Relaxed crystal structures

Ni3(AsO4)2 (P21/c), relaxed in r2SCAN+U:
{"group": "P2_1/c", "cell": {"a": 5.884, "b": 4.868, "c": 10.373, "beta": 88.11}, "sites": [["Ni", "2a", 0, 0, 0], ["Ni", "4e", 0.2557, 0.9909, 0.2703], ["As", "4e", 0.2507, 0.4324, 0.0933], ["O", "4e", 0.239, 0.7763, 0.098], ["O", "4e", 0.2353, 0.1977, 0.4422], ["O", "4e", 0.021, 0.2548, 0.1643], ["O", "4e", 0.462, 0.2915, 0.1769]]}
